Relaxed structures from a DFT study of interstitial H near the interface of Si4O5N2 on Si(001)

They can include metastable forms and reference structures, such as a clean host or a free molecule. Learned potentials proposed many of the starting structures, and made any amorphous part.

A periodic cell (H7N22O54Si154, charge +1), relaxed in HSE06:
237
Lattice="11.5491 0 0 0 11.5491 0 -0.5436 -0.5228 28.8671" pbc="T T T"
O 10.895 7.303 0.121
O 0.383 11.34 0.314
O 3.29 11.308 0.337
Si 10.293 11.418 0.54
Si 9.297 3.814 0.568
O 5.143 6.022 0.604
Si 4.928 11.243 0.644
Si 2.203 3.543 0.675
Si 4.559 7.527 0.676
Si 5.186 3.282 0.836
Si 9.467 7.444 1.005
Si 2.264 7.57 1.055
Si 1.835 11.34 1.137
Si 9.561 1.783 1.842
O 5.556 8.071 1.839
Si 5.467 5.234 2.047
Si 1.799 5.504 2.049
Si 9.55 9.571 1.979
Si 5.479 1.453 2.141
Si 1.84 1.814 2.249
Si 9.39 5.502 2.218
Si 5.528 9.655 2.301
Si 1.81 9.416 2.4
Si 7.577 1.711 3.275
Si 11.356 1.854 3.429
Si 11.403 5.545 3.439
Si 7.398 5.594 3.414
Si 7.612 9.642 3.401
Si 3.653 5.551 3.523
Si 11.333 9.446 3.533
Si 3.699 1.715 3.645
Si 3.685 9.557 3.752
Si 7.497 3.642 4.738
Si 7.5 7.597 4.707
Si 7.582 -0.075 4.827
Si 11.353 7.486 4.821
Si 11.361 11.442 4.793
Si 3.701 3.677 4.927
Si 11.377 3.696 4.875
Si 3.697 7.505 4.884
Si 3.643 11.439 5.063
Si 9.405 7.523 6.141
Si 9.476 -0.112 6.2
Si 1.747 3.678 6.244
Si 5.647 3.667 6.222
Si 9.411 3.693 6.17
Si 1.733 7.526 6.192
Si 5.642 7.548 6.188
Si 5.66 11.419 6.228
Si 1.666 11.429 6.259
Si 9.417 5.623 7.544
Si 1.708 9.468 7.536
Si 9.444 9.472 7.511
Si 1.723 1.776 7.615
Si 5.628 1.761 7.596
Si 9.453 1.788 7.575
Si 1.745 5.623 7.583
Si 5.649 5.621 7.555
Si 5.62 9.474 7.554
Si 3.68 1.75 8.919
Si 7.537 1.755 8.946
Si 3.699 5.631 8.917
Si 11.353 5.629 8.927
Si 3.649 9.492 8.868
Si 7.54 9.486 8.909
Si 11.357 9.482 8.903
Si 11.364 1.777 8.959
Si 7.533 5.628 8.951
Si -0.174 -0.164 10.309
Si 3.66 -0.171 10.279
Si 7.526 -0.164 10.318
Si -0.174 3.694 10.292
Si 3.686 3.675 10.257
Si 7.523 3.679 10.273
Si -0.173 7.585 10.27
Si 3.661 7.596 10.251
Si 7.533 7.581 10.279
Si 9.438 3.645 11.612
Si 1.773 3.66 11.63
Si 5.599 3.683 11.622
Si 1.748 7.562 11.649
Si 9.464 7.609 11.625
Si 5.584 7.663 11.603
Si 1.764 -0.17 11.681
Si 5.566 -0.162 11.655
Si 9.457 -0.155 11.678
Si 9.483 5.616 12.833
Si 5.538 5.695 12.833
Si 5.566 1.758 13.007
Si 9.444 1.763 13.047
Si 1.758 5.589 12.953
Si 1.748 1.757 13.051
Si 1.804 9.465 13.073
Si 5.617 9.525 13.104
Si 9.449 9.496 13.07
Si 7.515 5.776 14.025
Si -0.211 5.444 14.238
Si 3.699 5.673 14.294
Si -0.183 1.717 14.429
Si 7.482 1.726 14.371
Si 3.678 1.815 14.424
Si -0.152 9.426 14.392
Si 3.714 9.461 14.516
Si 7.556 9.629 14.507
Si 7.329 3.862 15.271
Si -0.123 7.368 15.519
Si 7.525 7.546 15.571
Si 3.618 3.81 15.73
Si -0.186 -0.226 15.799
Si 3.74 -0.097 15.803
Si -0.263 3.622 15.82
Si 3.74 7.471 15.852
Si 7.62 -0.01 16.048
Si 9.066 3.862 16.732
Si 5.626 4.448 16.784
Si 9.481 7.081 16.75
Si 5.78 6.798 16.932
Si 1.695 6.875 16.904
Si 1.75 0.204 16.997
H 1.733 1.703 17.004
Si 1.709 4.375 17.039
Si 5.578 -0.032 17.304
N 9.28 5.431 17.404
Si 9.679 -0.029 17.467
O 8.303 2.762 17.767
O 1.396 7.824 18.226
O 5.363 10.128 18.214
O 6.041 3.954 18.332
N 5.651 1.352 18.423
N 9.75 7.64 18.396
O 10.238 1.113 18.545
O 1.984 3.731 18.537
O 6.275 6.986 18.497
O 9.477 10.246 18.459
Si 6.902 2.605 18.591
Si 9.683 6.018 18.928
Si 1.851 -0.027 19.327
Si 9.372 8.943 19.397
O 11.112 5.461 19.455
N 3.559 -0.087 19.608
O 3.421 8.684 19.576
Si 4.429 9.96 19.55
Si 1.819 8.385 19.666
Si 4.543 1.335 19.78
N 1.049 1.508 19.934
Si 7.125 7.082 19.868
Si 10.877 1.337 20.031
Si 1.931 3.054 20.007
N 7.795 8.679 20.013
N 1.193 10.006 20.025
O 7.403 2.322 20.098
N 8.475 5.944 20.119
N 3.482 2.534 20.564
O 1.343 7.129 20.684
O 10.369 9.034 20.745
O 7.562 -0.293 20.836
Si 0.454 5.714 20.779
O 5.41 9.723 20.815
O 10.648 0.02 20.941
O 10.151 2.501 20.905
H 6.146 6.854 20.935
O 1.333 4.322 20.952
Si 7.01 9.755 21.07
Si -0.097 10.198 21.128
Si 7.04 1.198 21.226
N 5.362 1.17 21.334
Si 8.997 5.66 21.711
N 10.755 5.893 22.016
H 2.892 0.518 22.065
Si 3.871 1.61 22.057
O 8.662 4.177 22.241
Si 9.251 2.674 22.262
O 7.98 1.681 22.451
O 8.109 6.694 22.584
O 7.312 9.262 22.601
O 0.481 10.207 22.68
H -0.429 8.376 23.195
Si 7.212 7.818 23.319
O 5.63 7.428 23.377
O 3.935 2.025 23.634
O 10.152 2.448 23.577
H 1.582 5.236 23.673
Si 10.969 6.074 23.687
O 10.766 7.845 23.932
Si 0.995 10.858 24.132
O 2.479 -0.072 24.344
H 7.044 4.417 24.296
N 0.863 5.496 24.336
O 3.204 8.048 24.355
O 9.685 5.638 24.523
O -0.009 0.485 24.551
Si 4.702 7.495 24.701
Si 3.563 1.031 24.903
Si 10.472 1.637 24.929
N 7.824 7.765 24.925
N 7.101 4.957 25.147
N 0.872 9.446 25.12
Si 8.344 6.108 25.333
O 4.875 0.239 25.422
O 4.597 6.002 25.357
Si 10.893 8.812 25.41
O 9.768 9.92 25.501
O 9.194 0.91 25.607
Si 2.201 8.466 25.578
N 5.354 8.604 25.838
O 11.042 2.706 25.981
Si 1.341 5.533 26.015
N 7.244 10.55 26.044
O 3.022 1.948 26.118
Si 7.031 8.83 26.053
Si 5.725 5.127 26.164
O 1.829 7.054 26.277
Si 8.855 11.039 26.295
O 2.472 4.457 26.401
O 10.864 7.762 26.579
Si 5.889 -0.089 26.664
O 2.944 9.382 26.655
N 5.093 3.66 26.791
Si 3.4 3.27 27.02
N -0.025 5.192 26.991
N 8.823 6.125 26.953
Si 4.433 9.094 27.197
O 6.453 1.289 27.294
Si -0.396 3.544 27.352
O 6.273 6.028 27.406
Si 10.416 6.426 27.415
O 7.442 8.365 27.556
Si 6.065 2.742 27.939
N 5.077 10.529 27.893
O 9.201 11.025 27.871
Si 7.597 6.782 27.968
O 0.719 2.805 28.229
O 4.336 7.881 28.234
O 9.866 3.538 28.287
O 7.423 3.416 28.488
H 1.193 7.272 28.566
N 3.187 2.977 28.729

A periodic cell (H7N22O54Si154, net moment 1 μB), relaxed in HSE06:
237
Lattice="11.5491 0 0 0 11.5491 0 -0.5436 -0.5228 28.8671" pbc="T T T"
O 10.909 7.278 0.16
O 0.386 11.347 0.324
O 3.294 11.314 0.342
Si 10.294 11.412 0.519
Si 9.295 3.825 0.575
O 5.144 6.024 0.613
Si 4.935 11.243 0.632
Si 2.191 3.558 0.662
Si 4.567 7.533 0.677
Si 5.176 3.284 0.831
Si 9.47 7.439 1
Si 2.268 7.578 1.041
Si 1.838 11.346 1.135
Si 9.561 1.781 1.829
O 5.548 8.069 1.86
Si 1.793 5.516 2.043
Si 9.551 9.569 1.97
Si 5.475 1.454 2.137
Si 5.461 5.232 2.051
Si 1.837 1.825 2.24
Si 9.376 5.508 2.228
Si 5.527 9.66 2.299
Si 1.811 9.418 2.394
Si 7.576 1.714 3.267
Si 11.353 1.855 3.422
Si 7.388 5.595 3.422
Si 11.397 5.551 3.436
Si 7.613 9.645 3.395
Si 3.644 5.556 3.522
Si 11.332 9.448 3.526
Si 3.694 1.719 3.639
Si 3.683 9.563 3.75
Si 7.492 3.641 4.739
Si 7.494 7.603 4.708
Si 7.578 -0.072 4.822
Si 11.349 7.49 4.819
Si 11.358 11.443 4.79
Si 3.696 3.68 4.925
Si 11.373 3.698 4.869
Si 3.693 7.51 4.883
Si 3.636 11.445 5.061
Si 9.4 7.526 6.141
Si 9.472 -0.11 6.196
Si 1.742 3.678 6.242
Si 5.641 3.666 6.222
Si 9.408 3.694 6.168
Si 1.729 7.529 6.192
Si 5.637 7.551 6.189
Si 5.655 11.421 6.225
Si 1.661 11.431 6.259
Si 9.413 5.624 7.543
Si 1.704 9.47 7.538
Si 9.439 9.474 7.511
Si 1.718 1.776 7.616
Si 5.623 1.761 7.597
Si 9.45 1.788 7.575
Si 1.741 5.624 7.582
Si 5.645 5.622 7.555
Si 5.614 9.477 7.554
Si 3.675 1.749 8.921
Si 7.533 1.755 8.946
Si 3.694 5.631 8.916
Si 11.349 5.629 8.926
Si 3.645 9.493 8.87
Si 7.535 9.487 8.911
Si 11.352 9.483 8.904
Si 11.36 1.776 8.961
Si 7.529 5.628 8.951
Si -0.178 -0.164 10.312
Si 3.656 -0.171 10.283
Si 7.521 -0.163 10.321
Si -0.178 3.695 10.293
Si 3.682 3.675 10.258
Si 7.518 3.679 10.275
Si -0.178 7.585 10.271
Si 3.656 7.595 10.252
Si 7.528 7.581 10.28
Si 9.434 3.644 11.614
Si 1.768 3.659 11.631
Si 5.594 3.683 11.625
Si 9.46 7.607 11.627
Si 5.579 7.661 11.606
Si 1.76 -0.172 11.685
Si 5.561 -0.163 11.661
Si 9.453 -0.156 11.682
Si 1.743 7.56 11.651
Si 9.479 5.614 12.836
Si 5.533 5.694 12.838
Si 5.56 1.758 13.012
Si 1.753 5.588 12.957
Si 1.743 1.757 13.053
Si 9.441 1.762 13.051
Si 1.8 9.461 13.077
Si 5.612 9.521 13.109
Si 9.445 9.494 13.074
Si 7.511 5.775 14.029
Si -0.215 5.439 14.242
Si 3.693 5.673 14.301
Si -0.186 1.712 14.434
Si 7.478 1.725 14.375
Si 3.669 1.813 14.429
Si -0.156 9.42 14.396
Si 3.709 9.457 14.524
Si 7.552 9.625 14.513
Si 7.327 3.862 15.275
Si -0.128 7.362 15.524
Si 7.527 7.542 15.578
Si 3.608 3.809 15.737
Si -0.189 -0.232 15.801
Si 3.726 -0.099 15.807
Si -0.268 3.618 15.827
Si 3.736 7.467 15.865
Si 7.614 -0.011 16.051
Si 9.061 3.86 16.742
Si 5.621 4.444 16.786
Si 9.481 7.074 16.767
Si 5.783 6.794 16.942
Si 1.686 6.874 16.918
Si 1.741 0.188 17.015
H 1.723 1.688 17.011
Si 1.701 4.371 17.055
Si 5.568 -0.033 17.304
N 9.287 5.424 17.413
Si 9.676 -0.038 17.47
O 8.29 2.754 17.76
O 1.378 7.832 18.224
O 5.35 10.12 18.195
O 6.033 3.946 18.33
N 5.638 1.347 18.421
N 9.756 7.633 18.401
O 9.467 10.231 18.442
O 10.235 1.113 18.53
O 1.975 3.711 18.541
O 6.292 6.974 18.496
Si 6.892 2.595 18.593
Si 9.694 6.011 18.946
Si 1.84 -0.049 19.352
Si 9.383 8.938 19.409
O 11.123 5.455 19.463
O 3.414 8.671 19.541
Si 4.421 9.946 19.539
N 3.554 -0.099 19.604
Si 1.809 8.373 19.677
Si 4.532 1.324 19.786
N 1.04 1.49 19.94
Si 7.139 7.068 19.878
Si 10.865 1.316 20.031
Si 1.916 3.042 20.021
N 7.8 8.669 20.009
N 1.186 9.99 20.041
O 7.399 2.307 20.093
N 8.483 5.932 20.126
N 3.474 2.523 20.566
O 1.356 7.105 20.673
O 10.376 9.026 20.741
O 7.552 -0.304 20.826
Si 0.441 5.71 20.815
O 5.413 9.706 20.789
O 10.611 -0.014 20.899
O 10.144 2.482 20.903
H 6.139 6.845 20.925
O 1.318 4.301 20.961
Si 7.011 9.74 21.067
Si 7.039 1.186 21.228
Si -0.1 10.188 21.17
N 5.359 1.164 21.333
Si 9.011 5.65 21.732
N 10.747 5.883 22.03
H 2.896 0.517 22.08
Si 3.872 1.609 22.067
O 8.639 4.155 22.215
Si 9.248 2.666 22.265
H 3.202 9.566 22.269
O 7.978 1.665 22.45
O 8.08 6.684 22.561
O 7.294 9.254 22.598
O 0.526 10.365 22.667
Si 7.209 7.806 23.318
O 5.623 7.42 23.376
O 3.949 2.036 23.64
O 10.153 2.43 23.572
H 1.264 4.755 23.725
Si 10.949 6.167 23.722
O 10.786 7.747 24.083
Si 0.998 10.883 24.157
H 7.072 4.371 24.349
N 0.844 5.46 24.314
O 2.497 -0.055 24.366
O 3.219 8.064 24.359
O 9.633 5.54 24.451
O 0.035 0.537 24.622
Si 4.703 7.498 24.705
Si 3.577 1.038 24.911
Si 10.475 1.653 24.948
N 7.813 7.745 24.921
N 0.876 9.476 25.124
N 7.108 4.946 25.177
Si 8.375 6.089 25.315
O 4.899 0.256 25.424
O 4.607 6.016 25.387
Si 10.902 8.751 25.356
O 9.779 9.902 25.466
O 9.202 0.907 25.616
Si 2.186 8.486 25.556
N 5.365 8.611 25.837
O 10.998 2.762 25.987
Si 1.336 5.538 25.967
Si 7.045 8.826 26.043
N 7.26 10.548 26.04
O 3.038 1.956 26.128
Si 5.738 5.137 26.179
O 1.797 7.063 26.227
Si 8.889 11.008 26.265
O 2.468 4.463 26.392
Si 5.912 -0.09 26.66
O 10.891 7.904 26.727
O 2.946 9.36 26.668
N 5.094 3.671 26.806
N 8.868 6.162 26.937
Si 3.399 3.288 27.015
N -0.009 5.24 27.005
Si 4.441 9.091 27.188
O 6.458 1.29 27.309
Si -0.409 3.603 27.352
O 6.299 6.022 27.43
Si 10.456 6.503 27.424
O 7.446 8.374 27.555
Si 6.063 2.743 27.94
Si 7.629 6.792 27.946
N 5.082 10.531 27.89
O 9.212 11.01 27.858
O 0.703 2.836 28.222
O 4.364 7.89 28.247
O 9.867 3.58 28.313
O 7.417 3.414 28.505
H 1.208 7.284 28.55
N 3.178 2.99 28.729

A periodic cell (H7N22O54Si154, charge -1), relaxed in HSE06:
237
Lattice="11.5491 0 0 0 11.5491 0 -0.5436 -0.5228 28.8671" pbc="T T T"
O 10.87 7.304 0.177
O 0.364 11.357 0.336
O 3.276 11.325 0.36
Si 10.272 11.427 0.529
Si 9.266 3.831 0.574
O 5.103 6.032 0.615
Si 4.918 11.254 0.637
Si 2.162 3.56 0.676
Si 4.539 7.546 0.676
Si 5.14 3.281 0.836
Si 9.432 7.461 1.013
Si 2.244 7.586 1.052
Si 1.817 11.354 1.146
Si 9.544 1.793 1.84
O 5.531 8.074 1.857
Si 5.435 5.235 2.045
Si 9.535 9.585 1.984
Si 5.462 1.458 2.147
Si 1.78 5.522 2.053
Si 9.365 5.517 2.225
Si 1.822 1.829 2.256
Si 5.514 9.665 2.297
Si 1.796 9.426 2.403
Si 7.564 1.717 3.275
Si 11.339 1.86 3.432
Si 7.373 5.594 3.414
Si 11.384 5.557 3.439
Si 7.598 9.65 3.401
Si 3.633 5.562 3.528
Si 11.319 9.456 3.534
Si 3.684 1.721 3.648
Si 3.674 9.568 3.752
Si 7.485 3.646 4.74
Si 7.488 7.601 4.704
Si 7.571 -0.069 4.827
Si 11.346 7.496 4.822
Si 11.354 11.449 4.796
Si 3.693 3.684 4.928
Si 11.369 3.704 4.873
Si 3.689 7.516 4.885
Si 3.633 11.446 5.066
Si 9.397 7.528 6.138
Si 9.469 -0.108 6.197
Si 1.741 3.681 6.245
Si 5.639 3.668 6.223
Si 9.405 3.697 6.167
Si 1.729 7.533 6.194
Si 5.636 7.553 6.188
Si 5.652 11.422 6.229
Si 1.66 11.433 6.263
Si 9.419 5.627 7.539
Si 1.711 9.473 7.542
Si 9.445 9.475 7.508
Si 1.726 1.778 7.619
Si 5.627 1.762 7.597
Si 9.455 1.79 7.571
Si 1.747 5.627 7.581
Si 5.649 5.624 7.553
Si 5.62 9.477 7.555
Si 3.684 1.748 8.925
Si 7.541 1.753 8.939
Si 3.702 5.631 8.915
Si 7.537 5.629 8.944
Si 11.356 5.63 8.922
Si 3.655 9.494 8.874
Si 7.545 9.488 8.907
Si 11.358 9.483 8.902
Si 11.366 1.776 8.958
Si -0.165 -0.165 10.31
Si 3.676 -0.171 10.29
Si 7.538 -0.163 10.316
Si -0.164 3.695 10.287
Si 3.696 3.676 10.257
Si 7.534 3.678 10.26
Si -0.164 7.585 10.267
Si 3.672 7.593 10.253
Si 7.546 7.58 10.271
Si 9.447 3.64 11.601
Si 1.782 3.657 11.626
Si 5.619 3.683 11.613
Si 1.758 7.557 11.647
Si 9.475 7.603 11.621
Si 5.603 7.66 11.598
Si 1.776 -0.176 11.683
Si 5.59 -0.161 11.665
Si 9.468 -0.157 11.679
Si 9.498 5.606 12.823
Si 5.572 5.692 12.825
Si 1.764 1.754 13.049
Si 5.596 1.768 13.008
Si 9.465 1.764 13.043
Si 1.772 5.584 12.952
Si 1.819 9.456 13.073
Si 5.648 9.514 13.105
Si 9.464 9.489 13.065
Si 7.543 5.775 14.032
Si -0.202 5.42 14.229
Si 3.73 5.67 14.27
Si -0.166 1.706 14.43
Si 7.514 1.74 14.378
Si 3.701 1.817 14.411
Si -0.141 9.406 14.387
Si 3.743 9.452 14.504
Si 7.586 9.61 14.521
Si 7.387 3.875 15.299
Si -0.118 7.34 15.5
Si 7.59 7.524 15.599
Si 3.642 3.818 15.71
Si -0.171 -0.245 15.787
Si 3.768 -0.099 15.777
Si -0.232 3.61 15.828
Si 3.782 7.457 15.829
Si 7.649 -0.009 16.036
Si 9.119 3.869 16.785
Si 5.652 4.44 16.779
Si 9.54 7.043 16.824
H 1.746 1.686 16.912
Si 5.819 6.789 16.93
Si 1.722 6.901 16.865
Si 1.777 0.187 16.96
Si 1.746 4.378 17.047
Si 5.605 -0.026 17.284
Si 9.697 -0.049 17.468
N 9.401 5.405 17.485
O 8.319 2.751 17.763
O 1.422 8.009 18.033
O 5.403 10.123 18.162
O 6.06 3.944 18.321
N 5.672 1.347 18.4
N 9.82 7.633 18.43
O 9.463 10.217 18.422
O 10.238 1.097 18.529
O 2.08 3.645 18.469
O 6.323 6.965 18.48
Si 6.919 2.592 18.593
Si 9.822 6.014 19.038
Si 1.859 -0.035 19.288
O 3.419 8.706 19.448
Si 9.408 8.938 19.417
N 3.58 -0.097 19.543
Si 4.441 9.949 19.488
O -0.336 5.509 19.62
Si 1.796 8.444 19.55
Si 4.556 1.314 19.764
N 1.054 1.454 19.866
Si 7.175 7.05 19.867
Si 10.885 1.313 20.029
Si 1.922 2.996 19.966
N 7.817 8.661 19.998
N 1.182 10.046 19.96
O 7.41 2.293 20.093
N 8.513 5.937 20.134
N 3.49 2.489 20.53
O 1.286 7.265 20.491
O 10.384 9.06 20.745
O 7.559 -0.325 20.819
O 5.412 9.696 20.755
O 10.639 0.002 20.927
O 10.142 2.468 20.892
O 1.228 4.112 20.873
H 6.154 6.838 20.897
Si 7.008 9.721 21.048
Si 0.608 5.734 21.05
Si -0.06 10.198 21.141
Si 7.049 1.166 21.225
N 5.37 1.142 21.32
Si 8.999 5.639 21.753
Si 3.87 1.592 22.034
H 2.907 0.487 22.058
N 10.677 5.893 22.093
O 8.602 4.132 22.209
H 1.575 5.896 22.179
Si 9.248 2.662 22.252
O 7.99 1.638 22.445
O 8.003 6.625 22.595
O 7.267 9.226 22.584
O 0.592 10.343 22.636
Si 7.165 7.785 23.317
O 5.571 7.43 23.387
O 3.938 2.022 23.613
O 10.139 2.432 23.574
H 1.461 5.384 23.689
Si 10.883 6.169 23.761
O 10.669 7.767 24.096
Si 0.989 10.864 24.14
O 2.479 -0.059 24.376
H 7.032 4.379 24.383
N 0.757 5.475 24.42
O 3.168 8.068 24.381
O 9.595 5.526 24.534
O 0.002 0.506 24.596
Si 4.657 7.514 24.713
Si 3.551 1.053 24.894
Si 10.47 1.649 24.936
N 7.758 7.749 24.933
N 0.837 9.464 25.124
N 7.063 4.953 25.213
Si 8.326 6.1 25.342
O 4.872 0.282 25.435
O 4.565 6.036 25.41
Si 10.856 8.749 25.36
O 9.743 9.905 25.506
O 9.194 0.918 25.627
Si 2.145 8.486 25.587
N 5.322 8.636 25.841
O 11.012 2.737 25.994
Si 1.288 5.562 26.029
Si 7.005 8.844 26.044
N 7.23 10.567 26.049
O 3.01 1.985 26.106
Si 5.693 5.157 26.202
O 1.811 7.074 26.314
Si 8.861 11.026 26.278
O 2.428 4.492 26.467
Si 5.885 -0.068 26.663
O 10.87 7.897 26.735
O 2.907 9.395 26.676
N 5.056 3.687 26.828
Si 3.361 3.297 27.022
N 8.813 6.186 26.971
N -0.06 5.24 27.054
Si 4.401 9.119 27.189
O 6.439 1.309 27.318
Si -0.445 3.591 27.352
Si 10.408 6.511 27.441
O 6.248 6.044 27.458
O 7.393 8.401 27.567
Si 6.026 2.756 27.95
N 5.053 10.555 27.895
O 9.175 11.033 27.878
Si 7.576 6.823 27.966
O 0.646 2.836 28.264
O 9.8 3.537 28.27
O 4.327 7.923 28.259
O 7.36 3.437 28.553
H 1.166 7.297 28.572
N 3.142 2.97 28.737
